Relaxed structures from a DFT study of these cases, among others:
- the reaction HCl(g) → HCl(surface, split or whole) on initially bare anatase TiO2(101), after adsorbing 0.9 HCl per nm²
- the reaction HCl(g) → HCl(surface, split or whole) on initially bare anatase TiO2(101), after adsorbing 1.7 HCl per nm²
- the removal of one surface atom as H2O(g) on initially bare anatase TiO2(101), after adsorbing 1.7 HCl per nm²
- the reaction HCl(g) → HCl(surface, split or whole) on initially bare anatase TiO2(101), after adsorbing 2.6 HCl per nm²
- the removal of one surface atom as H2O(g) on initially bare anatase TiO2(101), after adsorbing 2.6 HCl per nm²
- the reaction HCl(g) → HCl(surface, split or whole) on initially bare anatase TiO2(101), after adsorbing 3.4 HCl per nm²
- the removal of one surface atom as H2O(g) on initially bare anatase TiO2(101), after adsorbing 3.4 HCl per nm²
- the reaction HCl(g) → HCl(surface, split or whole) on initially bare anatase TiO2(101), after adsorbing 5.2 HCl per nm²

They can include metastable forms and reference structures, such as a clean host or a free molecule. Learned potentials proposed many of the starting structures, and made any amorphous part.

A coverage's candidates (ClHO96Ti48), relaxed in r2SCAN+rVV10 with the first 36 atoms held:
146
Lattice="11.3252 0 0 0 10.2475 0 0 0 32" pbc="T T F"
O 3.773 1.525 2
O 7.548 1.525 2
O 11.323 1.525 2
O 1.885 6.649 2
O 5.661 6.649 2
O 9.436 6.649 2
O 1.886 3.627 2.66
O 5.661 3.627 2.66
O 9.436 3.627 2.66
O 3.773 8.751 2.66
O 7.548 8.751 2.66
O 11.323 8.751 2.66
Ti 3.774 3.12 2.878
Ti 7.549 3.12 2.878
Ti 11.324 3.12 2.878
Ti 1.886 8.243 2.878
Ti 5.661 8.243 2.878
Ti 9.436 8.243 2.878
Ti 3.773 0.345 3.408
Ti 7.548 0.345 3.408
Ti 11.323 0.345 3.408
O 3.773 5.083 3.402
O 7.548 5.083 3.402
O 11.323 5.083 3.402
Ti 1.885 5.469 3.408
Ti 5.66 5.469 3.408
Ti 9.435 5.469 3.408
O 1.886 10.207 3.402
O 5.661 10.207 3.402
O 9.436 10.207 3.402
O 3.773 2.171 4.378
O 7.549 2.171 4.378
O 11.324 2.171 4.378
O 1.886 7.295 4.378
O 5.661 7.295 4.378
O 9.436 7.295 4.378
O 1.884 5.046 5.448
O 5.662 5.046 5.449
O 9.435 5.044 5.447
O -0.001 10.164 5.45
O 3.774 10.16 5.466
O 7.546 10.164 5.451
Ti 3.778 1.632 6.316
Ti 7.546 1.666 6.322
Ti 11.321 1.668 6.321
Ti 1.889 6.802 6.307
Ti 5.66 6.792 6.32
Ti 9.435 6.793 6.321
O 1.887 2.063 6.381
O 5.66 2.062 6.385
O 9.436 2.066 6.381
O 0 7.192 6.382
O 3.772 7.191 6.389
O 7.548 7.192 6.384
O -0.001 3.563 6.922
O 3.774 3.567 6.914
O 7.547 3.564 6.922
O 1.886 8.687 6.937
O 5.66 8.687 6.941
O 9.436 8.688 6.936
Ti 1.896 3.931 6.974
Ti 5.652 3.943 6.985
Ti 9.435 3.946 6.983
Ti 7.547 9.074 6.994
Ti 11.323 9.073 6.99
Ti 3.775 9.056 7.058
O 7.552 0.606 7.846
O 11.324 0.606 7.845
O 1.895 5.734 7.843
O 5.653 5.732 7.846
O 9.438 5.73 7.841
O 3.772 0.606 7.86
O 1.892 3.53 8.942
O 5.654 3.53 8.944
O 9.434 3.531 8.949
O 3.772 8.643 9.001
O 0.005 8.652 8.959
O 7.541 8.653 8.962
Ti 1.893 5.351 9.748
Ti 3.784 0.131 9.817
Ti 7.545 0.188 9.816
Ti 11.314 0.188 9.812
Ti 5.662 5.319 9.801
Ti 9.436 5.315 9.803
O 1.889 0.565 9.876
O 5.66 0.564 9.872
O 9.435 0.567 9.874
O 0.003 5.705 9.862
O 3.772 5.693 9.907
O 7.549 5.701 9.866
O 3.771 2.07 10.423
O 7.549 2.068 10.407
O 11.323 2.067 10.401
Ti 1.899 2.437 10.439
O 9.435 7.196 10.406
Ti 5.65 2.464 10.465
Ti 9.434 2.471 10.474
O 1.886 7.185 10.457
O 5.662 7.184 10.454
Ti 7.549 7.594 10.489
Ti 11.319 7.595 10.484
Ti 3.779 7.548 10.666
O 1.871 4.223 11.323
O 5.679 4.215 11.331
O 9.445 4.222 11.341
O 7.55 9.35 11.358
O 0.001 9.352 11.354
O 3.785 9.36 11.389
O 1.854 1.993 12.427
O 5.667 1.976 12.407
O 9.444 1.976 12.424
O 7.583 7.111 12.431
O 11.262 7.118 12.427
O 3.786 7.123 12.531
Ti 1.928 3.949 13.203
O 3.776 4.218 13.333
Ti 5.671 3.834 13.351
Ti 9.448 3.806 13.386
O 0.002 4.19 13.391
O 7.56 4.199 13.371
Ti 3.807 8.879 13.404
Ti 7.548 8.937 13.402
Ti 11.312 8.937 13.394
O 5.668 9.317 13.423
O 9.449 9.327 13.416
O 1.896 9.361 13.383
Ti 1.906 0.983 13.87
Ti 9.438 1.042 13.931
Ti 5.656 1.056 13.919
Ti 7.561 6.159 13.93
Ti 11.299 6.162 13.922
O 1.863 5.689 14.007
O 7.553 0.537 14.135
O 3.773 0.555 14.142
O 5.691 5.665 14.108
O 0.021 0.545 14.154
O 9.438 5.638 14.167
Ti 3.797 6.109 14.307
O 9.44 2.634 14.803
O 1.979 2.689 14.835
O 5.651 2.657 14.772
O 0.024 7.761 14.799
O 7.558 7.759 14.805
O 3.779 7.819 14.891
H 2.554 3.042 15.538
Cl 3.64 5.077 16.361

A coverage's candidates (Cl2H2O96Ti48), relaxed in r2SCAN+rVV10 with the first 36 atoms held:
148
Lattice="11.3252 0 0 0 10.2475 0 0 0 32" pbc="T T F"
O 3.773 1.525 2
O 7.548 1.525 2
O 11.323 1.525 2
O 1.885 6.649 2
O 5.661 6.649 2
O 9.436 6.649 2
O 1.886 3.627 2.66
O 5.661 3.627 2.66
O 9.436 3.627 2.66
O 3.773 8.751 2.66
O 7.548 8.751 2.66
O 11.323 8.751 2.66
Ti 3.774 3.12 2.878
Ti 7.549 3.12 2.878
Ti 11.324 3.12 2.878
Ti 1.886 8.243 2.878
Ti 5.661 8.243 2.878
Ti 9.436 8.243 2.878
Ti 3.773 0.345 3.408
Ti 7.548 0.345 3.408
Ti 11.323 0.345 3.408
O 3.773 5.083 3.402
O 7.548 5.083 3.402
O 11.323 5.083 3.402
Ti 1.885 5.469 3.408
Ti 5.66 5.469 3.408
Ti 9.435 5.469 3.408
O 1.886 10.207 3.402
O 5.661 10.207 3.402
O 9.436 10.207 3.402
O 3.773 2.171 4.378
O 7.549 2.171 4.378
O 11.324 2.171 4.378
O 1.886 7.295 4.378
O 5.661 7.295 4.378
O 9.436 7.295 4.378
O 5.659 5.043 5.447
O 9.438 5.045 5.449
O 3.772 10.168 5.449
O 7.55 10.167 5.447
O 1.887 5.039 5.464
O 11.323 10.163 5.464
Ti 11.323 1.649 6.304
Ti 3.775 1.671 6.319
Ti 7.55 1.672 6.319
Ti 1.886 6.773 6.304
Ti 5.66 6.795 6.319
Ti 9.435 6.795 6.319
O 1.884 2.066 6.388
O 5.661 2.071 6.379
O 9.44 2.066 6.384
O 0.001 7.189 6.388
O 3.769 7.19 6.384
O 7.548 7.194 6.379
O 0 3.564 6.927
O 3.772 3.564 6.934
O 7.551 3.566 6.929
O 1.885 8.688 6.927
O 5.659 8.689 6.929
O 9.438 8.687 6.934
Ti 1.879 3.922 7.038
Ti 5.661 3.949 6.988
Ti 9.444 3.946 6.99
Ti 0.005 9.046 7.038
Ti 3.765 9.07 6.989
Ti 7.548 9.073 6.988
O 3.765 0.615 7.844
O 7.547 0.612 7.837
O 5.661 5.735 7.837
O 9.443 5.739 7.844
O 0.011 0.612 7.854
O 1.872 5.735 7.854
O 9.454 3.543 8.947
O 3.756 8.667 8.947
O 1.883 3.529 8.997
O 5.651 3.542 8.951
O 0.001 8.653 8.997
O 7.558 8.666 8.95
Ti 3.779 0.214 9.798
Ti 7.55 0.208 9.8
Ti 11.323 0.19 9.76
Ti 1.886 5.314 9.76
Ti 5.659 5.332 9.8
Ti 9.429 5.337 9.798
O 1.883 0.592 9.906
O 5.661 0.591 9.864
O 9.444 0.591 9.859
O 0 5.715 9.906
O 3.765 5.715 9.859
O 7.548 5.714 9.863
O 3.776 2.076 10.446
O 7.549 2.089 10.381
O 5.66 7.213 10.381
O 9.433 7.2 10.446
O 0.001 2.076 10.466
Ti 5.665 2.488 10.48
Ti 9.444 2.48 10.47
O 1.883 7.2 10.467
Ti 3.765 7.604 10.47
Ti 7.544 7.612 10.48
Ti 1.879 2.425 10.617
Ti 0.004 7.549 10.617
O 5.655 4.25 11.337
O 9.432 4.245 11.331
O 3.776 9.369 11.33
O 7.553 9.374 11.337
O 1.886 4.268 11.356
O 11.322 9.392 11.356
O 5.71 2.018 12.422
O 9.361 2.027 12.406
O 7.5 7.142 12.422
O 3.848 7.151 12.406
O 1.923 2.078 12.55
O 11.286 7.202 12.551
Ti 1.914 3.923 13.235
Ti 11.294 9.046 13.236
Ti 9.409 3.876 13.344
Ti 3.799 9 13.344
Ti 5.659 3.842 13.384
O 3.786 4.237 13.374
O 7.539 4.24 13.367
O 11.32 4.32 13.357
Ti 7.549 8.966 13.384
O 1.888 9.444 13.356
O 5.669 9.364 13.367
O 9.422 9.361 13.374
Ti 5.679 1.078 13.929
Ti 9.411 1.103 13.918
Ti 3.797 6.227 13.918
Ti 7.529 6.201 13.929
O 11.279 0.615 14.013
O 1.929 5.739 14.012
O 3.808 0.591 14.083
O 9.4 5.715 14.084
O 7.547 0.552 14.172
Ti 1.885 0.94 14.183
O 5.661 5.676 14.172
Ti 11.323 6.064 14.184
O 5.658 2.678 14.797
O 9.454 2.708 14.767
O 3.753 7.832 14.767
O 7.549 7.802 14.797
O 1.809 2.825 14.871
O 0.076 7.949 14.872
H 1.441 3.128 15.713
H 0.448 8.253 15.711
Cl 1.784 0.249 16.365
Cl 0.1 5.373 16.365

A coverage's candidates (Cl3H3O96Ti48), relaxed in r2SCAN+rVV10 with the first 36 atoms held:
150
Lattice="11.3252 0 0 0 10.2475 0 0 0 32" pbc="T T F"
O 3.773 1.525 2
O 7.548 1.525 2
O 11.323 1.525 2
O 1.885 6.649 2
O 5.661 6.649 2
O 9.436 6.649 2
O 1.886 3.627 2.66
O 5.661 3.627 2.66
O 9.436 3.627 2.66
O 3.773 8.751 2.66
O 7.548 8.751 2.66
O 11.323 8.751 2.66
Ti 3.774 3.12 2.878
Ti 7.549 3.12 2.878
Ti 11.324 3.12 2.878
Ti 1.886 8.243 2.878
Ti 5.661 8.243 2.878
Ti 9.436 8.243 2.878
Ti 3.773 0.345 3.408
Ti 7.548 0.345 3.408
Ti 11.323 0.345 3.408
O 3.773 5.083 3.402
O 7.548 5.083 3.402
O 11.323 5.083 3.402
Ti 1.885 5.469 3.408
Ti 5.66 5.469 3.408
Ti 9.435 5.469 3.408
O 1.886 10.207 3.402
O 5.661 10.207 3.402
O 9.436 10.207 3.402
O 3.773 2.171 4.378
O 7.549 2.171 4.378
O 11.324 2.171 4.378
O 1.886 7.295 4.378
O 5.661 7.295 4.378
O 9.436 7.295 4.378
O 1.887 5.047 5.448
O 9.435 5.047 5.448
O 11.323 10.167 5.447
O 5.661 5.043 5.466
O 3.775 10.163 5.465
O 7.547 10.163 5.465
Ti 3.773 1.651 6.301
Ti 7.549 1.651 6.301
Ti 11.324 1.676 6.318
Ti 1.885 6.798 6.317
Ti 5.661 6.775 6.302
Ti 9.437 6.798 6.317
O 1.89 2.069 6.381
O 5.661 2.065 6.389
O 9.432 2.069 6.381
O 3.777 7.193 6.387
O 7.545 7.193 6.387
O 11.324 7.197 6.379
O 3.777 3.566 6.925
O 7.545 3.566 6.925
O 11.324 3.567 6.926
O 1.888 8.689 6.94
O 5.661 8.688 6.941
O 9.434 8.689 6.94
Ti 1.894 3.946 6.988
Ti 5.661 3.92 7.039
Ti 9.427 3.946 6.988
Ti 3.781 9.048 7.044
Ti 7.541 9.047 7.044
Ti 11.323 9.076 6.99
O 11.324 0.617 7.835
O 1.896 5.744 7.841
O 9.426 5.744 7.841
O 3.786 0.616 7.852
O 7.537 0.617 7.852
O 5.661 5.744 7.859
O 1.901 3.555 8.945
O 9.421 3.555 8.945
O 5.661 3.544 8.994
O 3.785 8.663 9.002
O 7.537 8.663 9.002
O 11.324 8.676 8.954
Ti 3.771 0.206 9.756
Ti 7.551 0.205 9.756
Ti 11.324 0.225 9.799
Ti 5.661 5.34 9.756
Ti 1.883 5.352 9.793
Ti 9.439 5.352 9.793
O 1.893 0.603 9.854
O 5.661 0.598 9.904
O 9.43 0.603 9.854
O 3.78 5.737 9.904
O 7.542 5.737 9.904
O 11.324 5.736 9.855
O 3.776 2.091 10.448
O 7.546 2.091 10.448
O 11.324 2.101 10.379
O 1.886 7.216 10.437
O 9.436 7.216 10.436
Ti 1.894 2.493 10.469
Ti 9.428 2.492 10.469
O 5.661 7.207 10.516
Ti 11.324 7.629 10.485
Ti 5.661 2.436 10.603
Ti 3.776 7.568 10.633
Ti 7.546 7.568 10.634
O 1.888 4.261 11.323
O 5.661 4.275 11.345
O 9.434 4.261 11.323
O 11.324 9.4 11.336
O 3.769 9.42 11.357
O 7.554 9.42 11.358
O 1.832 2.045 12.411
O 9.491 2.045 12.411
O 11.324 7.185 12.421
O 5.661 2.101 12.551
O 3.707 7.245 12.556
O 7.615 7.245 12.556
Ti 5.661 3.96 13.217
Ti 3.741 9.084 13.234
Ti 7.582 9.085 13.235
Ti 1.863 3.893 13.341
Ti 9.459 3.893 13.341
O 11.324 4.262 13.341
O 5.661 9.499 13.338
O 3.766 4.325 13.362
O 7.557 4.325 13.362
Ti -0.001 9.003 13.384
O 1.873 9.406 13.372
O 9.449 9.405 13.372
Ti 1.862 1.134 13.934
Ti 9.46 1.134 13.934
O 5.661 5.788 13.938
Ti 11.324 6.238 13.921
O 3.732 0.64 14.068
O 7.591 0.64 14.067
O 1.852 5.73 14.08
O 9.47 5.73 14.081
O 11.324 0.591 14.181
Ti 5.66 0.983 14.172
Ti 3.768 6.094 14.197
Ti 7.555 6.094 14.197
O 1.887 2.742 14.773
O 9.436 2.742 14.773
O -0.001 7.836 14.795
O 5.662 2.853 14.862
O 3.846 7.983 14.866
O 7.477 7.983 14.866
H 4.113 8.288 15.742
H 7.211 8.289 15.742
H 5.664 3.2 15.764
Cl 5.662 0.202 16.366
Cl 3.86 5.448 16.365
Cl 7.461 5.448 16.365

A coverage's candidates (Cl4H4O96Ti48), relaxed in r2SCAN+rVV10 with the first 36 atoms held:
152
Lattice="11.3252 0 0 0 10.2475 0 0 0 32" pbc="T T F"
O 3.773 1.525 2
O 7.548 1.525 2
O 11.323 1.525 2
O 1.885 6.649 2
O 5.661 6.649 2
O 9.436 6.649 2
O 1.886 3.627 2.66
O 5.661 3.627 2.66
O 9.436 3.627 2.66
O 3.773 8.751 2.66
O 7.548 8.751 2.66
O 11.323 8.751 2.66
Ti 3.774 3.12 2.878
Ti 7.549 3.12 2.878
Ti 11.324 3.12 2.878
Ti 1.886 8.243 2.878
Ti 5.661 8.243 2.878
Ti 9.436 8.243 2.878
Ti 3.773 0.345 3.408
Ti 7.548 0.345 3.408
Ti 11.323 0.345 3.408
O 3.773 5.083 3.402
O 7.548 5.083 3.402
O 11.323 5.083 3.402
Ti 1.885 5.469 3.408
Ti 5.66 5.469 3.408
Ti 9.435 5.469 3.408
O 1.886 10.207 3.402
O 5.661 10.207 3.402
O 9.436 10.207 3.402
O 3.773 2.171 4.378
O 7.549 2.171 4.378
O 11.324 2.171 4.378
O 1.886 7.295 4.378
O 5.661 7.295 4.378
O 9.436 7.295 4.378
O 1.885 5.046 5.448
O 11.324 10.17 5.448
O 5.664 5.043 5.465
O 9.435 5.041 5.462
O 3.774 10.165 5.462
O 7.546 10.167 5.465
Ti 0 1.678 6.316
Ti 3.774 1.654 6.3
Ti 7.548 1.654 6.299
Ti 1.884 6.801 6.317
Ti 5.661 6.777 6.299
Ti 9.436 6.778 6.3
O 1.89 2.071 6.381
O 5.662 2.067 6.389
O 9.432 2.071 6.384
O 3.777 7.195 6.384
O 7.547 7.191 6.389
O 11.319 7.195 6.381
O 3.777 3.566 6.931
O 7.547 3.565 6.938
O 11.324 3.566 6.937
O 1.886 8.69 6.937
O 5.662 8.689 6.938
O 9.433 8.69 6.931
Ti 1.895 3.949 6.99
Ti 5.662 3.921 7.045
Ti 9.428 3.924 7.041
Ti 3.781 9.047 7.041
Ti 7.547 9.045 7.045
Ti 11.315 9.073 6.99
O 3.787 0.62 7.847
O 11.313 0.625 7.838
O 1.896 5.748 7.838
O 9.422 5.744 7.847
O 7.551 0.625 7.854
O 5.658 5.749 7.854
O 1.892 3.564 8.947
O 11.318 8.687 8.947
O 5.671 3.553 8.995
O 9.426 3.55 8.997
O 3.783 8.674 8.996
O 7.538 8.677 8.995
Ti 0.004 0.244 9.792
Ti 3.774 0.22 9.751
Ti 7.55 0.231 9.751
O 1.893 0.62 9.849
Ti 9.435 5.344 9.751
Ti 1.88 5.367 9.792
Ti 5.66 5.354 9.751
O 11.317 5.744 9.849
O 5.665 0.619 9.897
O 9.432 0.622 9.898
O 3.778 5.746 9.898
O 7.544 5.743 9.897
O 0 2.104 10.427
O 3.778 2.105 10.433
O 1.884 7.228 10.427
O 9.432 7.229 10.433
O 7.55 2.095 10.498
Ti 1.897 2.509 10.475
O 5.66 7.219 10.498
Ti 11.312 7.633 10.475
Ti 5.658 2.454 10.617
Ti 9.434 2.455 10.625
Ti 3.776 7.578 10.625
Ti 7.552 7.577 10.617
O 1.882 4.285 11.322
O 5.659 4.302 11.342
O 9.432 4.309 11.348
O 0.003 9.409 11.322
O 3.777 9.432 11.348
O 7.551 9.426 11.342
O 1.879 2.084 12.408
O 0.005 7.207 12.408
O 5.625 2.143 12.547
O 7.585 7.267 12.547
O 9.499 2.134 12.553
O 3.71 7.257 12.553
Ti 5.657 3.997 13.212
Ti 9.461 3.963 13.226
Ti 3.749 9.087 13.226
Ti 7.553 9.12 13.212
Ti 1.863 3.924 13.344
O 7.557 4.374 13.343
Ti 0.022 9.048 13.344
O 5.653 9.498 13.343
O 0.001 4.295 13.352
O 3.766 4.364 13.361
O 1.884 9.419 13.352
O 9.443 9.488 13.361
Ti 1.883 1.162 13.925
Ti 0.002 6.286 13.925
O 7.544 0.695 13.966
O 5.666 5.819 13.966
O 0.031 0.639 14.094
O 3.734 0.65 14.059
O 1.853 5.762 14.094
O 9.476 5.774 14.059
Ti 5.649 1.012 14.178
Ti 9.443 0.996 14.215
Ti 3.766 6.12 14.215
Ti 7.561 6.136 14.178
O 1.889 2.769 14.771
O 11.32 7.892 14.771
O 5.662 2.891 14.855
O 9.371 2.881 14.875
O 3.838 8.004 14.875
O 7.547 8.015 14.855
H 9.053 3.187 15.734
H 4.157 8.311 15.734
H 5.566 3.232 15.754
H 7.645 8.356 15.754
Cl 5.663 0.289 16.356
Cl 9.341 0.325 16.376
Cl 3.869 5.448 16.376
Cl 7.546 5.413 16.356

A coverage's candidates (Cl6H6O96Ti48), relaxed in r2SCAN+rVV10 with the first 36 atoms held:
156
Lattice="11.3252 0 0 0 10.2475 0 0 0 32" pbc="T T F"
O 3.773 1.525 2
O 7.548 1.525 2
O 11.323 1.525 2
O 1.885 6.649 2
O 5.661 6.649 2
O 9.436 6.649 2
O 1.886 3.627 2.66
O 5.661 3.627 2.66
O 9.436 3.627 2.66
O 3.773 8.751 2.66
O 7.548 8.751 2.66
O 11.323 8.751 2.66
Ti 3.774 3.12 2.878
Ti 7.549 3.12 2.878
Ti 11.324 3.12 2.878
Ti 1.886 8.243 2.878
Ti 5.661 8.243 2.878
Ti 9.436 8.243 2.878
Ti 3.773 0.345 3.408
Ti 7.548 0.345 3.408
Ti 11.323 0.345 3.408
O 3.773 5.083 3.402
O 7.548 5.083 3.402
O 11.323 5.083 3.402
Ti 1.885 5.469 3.408
Ti 5.66 5.469 3.408
Ti 9.435 5.469 3.408
O 1.886 10.207 3.402
O 5.661 10.207 3.402
O 9.436 10.207 3.402
O 3.773 2.171 4.378
O 7.549 2.171 4.378
O 11.324 2.171 4.378
O 1.886 7.295 4.378
O 5.661 7.295 4.378
O 9.436 7.295 4.378
O 1.886 5.044 5.463
O 5.661 5.044 5.463
O 9.436 5.044 5.463
O 3.773 10.168 5.463
O 7.548 10.168 5.463
O 11.323 10.168 5.463
Ti 3.773 1.659 6.297
Ti 7.549 1.659 6.297
Ti 11.324 1.659 6.297
Ti 1.886 6.783 6.297
Ti 5.661 6.783 6.297
Ti 9.436 6.783 6.297
O 1.886 2.071 6.386
O 5.661 2.071 6.386
O 9.436 2.071 6.386
O 3.773 7.195 6.386
O 7.549 7.195 6.386
O 11.324 7.195 6.386
O 3.773 3.565 6.941
O 7.548 3.565 6.941
O 11.324 3.565 6.941
O 1.886 8.689 6.941
O 5.661 8.689 6.941
O 9.436 8.689 6.941
Ti 1.886 3.923 7.045
Ti 5.661 3.923 7.045
Ti 9.436 3.923 7.045
Ti 3.773 9.047 7.045
Ti 7.548 9.047 7.045
Ti 11.323 9.047 7.045
O 3.774 0.632 7.846
O 7.548 0.632 7.846
O 11.324 0.632 7.846
O 1.886 5.756 7.847
O 5.661 5.756 7.846
O 9.436 5.756 7.846
O 1.886 3.571 8.993
O 5.661 3.571 8.993
O 9.436 3.571 8.993
O 3.773 8.695 8.993
O 7.548 8.695 8.993
O 11.324 8.695 8.993
Ti 3.774 0.26 9.743
Ti 7.549 0.26 9.743
Ti 11.324 0.26 9.743
Ti 1.886 5.383 9.743
Ti 5.661 5.383 9.743
Ti 9.436 5.383 9.743
O 1.886 0.649 9.883
O 5.661 0.65 9.883
O 9.436 0.649 9.883
O 3.774 5.773 9.883
O 7.549 5.773 9.883
O 11.324 5.773 9.883
O 3.773 2.119 10.474
O 7.548 2.119 10.474
O 11.324 2.119 10.475
O 1.886 7.243 10.474
O 5.661 7.243 10.474
O 9.436 7.243 10.475
Ti 1.886 2.481 10.618
Ti 5.661 2.481 10.618
Ti 9.436 2.481 10.618
Ti 3.773 7.605 10.618
Ti 7.548 7.605 10.618
Ti 11.324 7.605 10.618
O 1.886 4.341 11.33
O 5.661 4.341 11.33
O 9.436 4.341 11.33
O 3.773 9.465 11.33
O 7.549 9.465 11.33
O 11.323 9.465 11.33
O 1.886 2.195 12.542
O 5.661 2.195 12.542
O 9.436 2.195 12.542
O 3.774 7.319 12.542
O 7.549 7.319 12.542
O 11.323 7.319 12.542
Ti 1.886 4.036 13.202
Ti 5.661 4.036 13.202
Ti 9.436 4.036 13.202
Ti 3.773 9.16 13.202
Ti 7.548 9.16 13.202
Ti 11.324 9.16 13.202
O 3.774 4.415 13.339
O 7.549 4.415 13.339
O 11.324 4.415 13.339
O 1.886 9.539 13.339
O 5.661 9.539 13.339
O 9.436 9.539 13.339
O 3.773 0.736 13.972
O 7.548 0.736 13.972
O 11.324 0.736 13.972
O 1.886 5.859 13.972
O 5.661 5.859 13.973
O 9.436 5.86 13.972
Ti 1.886 1.066 14.189
Ti 5.661 1.066 14.189
Ti 9.436 1.066 14.189
Ti 3.773 6.19 14.189
Ti 7.549 6.19 14.189
Ti 11.324 6.19 14.189
O 1.886 2.945 14.852
O 5.661 2.945 14.852
O 9.436 2.945 14.852
O 3.773 8.068 14.852
O 7.548 8.068 14.852
O 11.323 8.068 14.852
H 1.887 3.284 15.756
H 5.662 3.284 15.756
H 9.437 3.284 15.756
H 3.772 8.408 15.756
H 7.547 8.408 15.756
H 11.321 8.408 15.756
Cl 1.886 0.359 16.351
Cl 5.661 0.359 16.351
Cl 9.436 0.359 16.351
Cl 3.773 5.483 16.351
Cl 7.548 5.483 16.351
Cl 11.324 5.483 16.351

A coverage's candidates (Cl9H9O96Ti48), relaxed in r2SCAN+rVV10 with the first 36 atoms held:
162
Lattice="11.3252 0 0 0 10.2475 0 0 0 32" pbc="T T F"
O 3.773 1.525 2
O 7.548 1.525 2
O 11.323 1.525 2
O 1.885 6.649 2
O 5.661 6.649 2
O 9.436 6.649 2
O 1.886 3.627 2.66
O 5.661 3.627 2.66
O 9.436 3.627 2.66
O 3.773 8.751 2.66
O 7.548 8.751 2.66
O 11.323 8.751 2.66
Ti 3.774 3.12 2.878
Ti 7.549 3.12 2.878
Ti 11.324 3.12 2.878
Ti 1.886 8.243 2.878
Ti 5.661 8.243 2.878
Ti 9.436 8.243 2.878
Ti 3.773 0.345 3.408
Ti 7.548 0.345 3.408
Ti 11.323 0.345 3.408
O 3.773 5.083 3.402
O 7.548 5.083 3.402
O 11.323 5.083 3.402
Ti 1.885 5.469 3.408
Ti 5.66 5.469 3.408
Ti 9.435 5.469 3.408
O 1.886 10.207 3.402
O 5.661 10.207 3.402
O 9.436 10.207 3.402
O 3.773 2.171 4.378
O 7.549 2.171 4.378
O 11.324 2.171 4.378
O 1.886 7.295 4.378
O 5.661 7.295 4.378
O 9.436 7.295 4.378
O 1.886 5.047 5.459
O 5.661 5.046 5.459
O 9.436 5.047 5.459
O 3.773 10.165 5.466
O 7.548 10.166 5.465
O 11.324 10.165 5.468
Ti 3.773 1.658 6.303
Ti 7.549 1.661 6.302
Ti 11.324 1.653 6.301
Ti 1.885 6.787 6.293
Ti 5.66 6.787 6.294
Ti 9.437 6.787 6.294
O 1.886 2.066 6.388
O 5.661 2.067 6.387
O 9.436 2.067 6.387
O 3.773 7.199 6.384
O 7.548 7.199 6.383
O 11.324 7.199 6.385
O 3.773 3.565 6.931
O 7.549 3.564 6.932
O 11.324 3.565 6.93
O 5.661 8.69 6.948
O 9.436 8.69 6.95
Ti 1.885 3.922 7.039
Ti 5.66 3.923 7.038
Ti 9.438 3.922 7.038
O 1.886 8.69 6.951
Ti 3.773 9.051 7.045
Ti 7.548 9.051 7.041
Ti 11.324 9.049 7.055
O 1.884 5.757 7.84
O 5.66 5.756 7.84
O 9.438 5.757 7.84
O 3.774 0.629 7.853
O 7.548 0.629 7.852
O 11.324 0.63 7.854
O 1.885 3.572 8.979
O 5.66 3.572 8.981
O 9.438 3.572 8.98
O 3.774 8.691 9.004
O 7.548 8.691 9.001
O 11.323 8.693 9.007
Ti 1.884 5.388 9.731
Ti 5.66 5.386 9.733
Ti 9.438 5.388 9.732
Ti -0.001 0.245 9.76
Ti 3.773 0.251 9.76
Ti 7.549 0.255 9.757
O 1.886 0.638 9.892
O 5.661 0.636 9.895
O 9.437 0.637 9.893
O 3.773 5.781 9.87
O 7.548 5.782 9.866
O 11.323 5.78 9.877
O 3.774 2.118 10.457
O 7.549 2.118 10.456
O 11.324 2.12 10.457
O 1.886 7.24 10.488
O 5.661 7.239 10.486
O 9.435 7.24 10.486
Ti 1.885 2.48 10.605
Ti 5.661 2.48 10.606
Ti 9.439 2.48 10.604
Ti 3.773 7.608 10.614
Ti 7.548 7.609 10.603
Ti 11.323 7.604 10.64
O 1.889 4.339 11.307
O 5.664 4.34 11.311
O 9.43 4.34 11.309
O 7.552 9.455 11.348
O 0.001 9.46 11.357
O 3.77 9.456 11.352
O 1.885 2.197 12.523
O 5.662 2.196 12.525
O 9.438 2.197 12.523
O 7.546 7.301 12.547
O 3.775 7.302 12.55
O 11.32 7.31 12.556
Ti 1.88 4.04 13.177
Ti 5.657 4.034 13.182
Ti 9.442 4.041 13.179
Ti 0.001 9.134 13.241
Ti 3.772 9.146 13.237
Ti 7.551 9.154 13.229
O 3.774 4.425 13.293
O 7.547 4.426 13.3
O 11.323 4.424 13.293
O 1.886 9.513 13.384
O 5.661 9.512 13.375
O 9.439 9.512 13.381
O 7.549 0.734 13.943
O -0.001 0.735 13.96
O 3.775 0.732 13.954
O 5.66 5.849 13.986
O 1.885 5.85 13.983
O 9.435 5.851 13.983
Ti 7.548 6.195 14.135
Ti 1.884 1.077 14.187
Ti 5.661 1.068 14.185
Ti 9.443 1.075 14.18
Ti -0.001 6.175 14.214
Ti 3.772 6.19 14.155
O 1.887 2.965 14.817
O 5.657 2.954 14.824
O 9.438 2.962 14.819
O 0.006 8.03 14.895
O 3.774 8.027 14.882
O 7.548 8.034 14.875
H 1.895 3.307 15.721
H 5.642 3.296 15.728
H 9.441 3.301 15.723
H 0.039 8.301 15.834
H 3.762 8.327 15.814
H 7.552 8.359 15.794
Cl 5.679 0.445 16.349
Cl 3.77 5.295 16.32
Cl 7.547 5.308 16.327
Cl 11.317 5.349 16.327
Cl 1.893 0.492 16.354
Cl 9.418 0.48 16.351
H 7.665 6.899 17.628
H 3.67 6.958 17.75
Cl 7.719 8.11 18.143
Cl 3.682 8.217 18.073
H 10.054 8.231 18.188
Cl 0.019 8.35 18.154
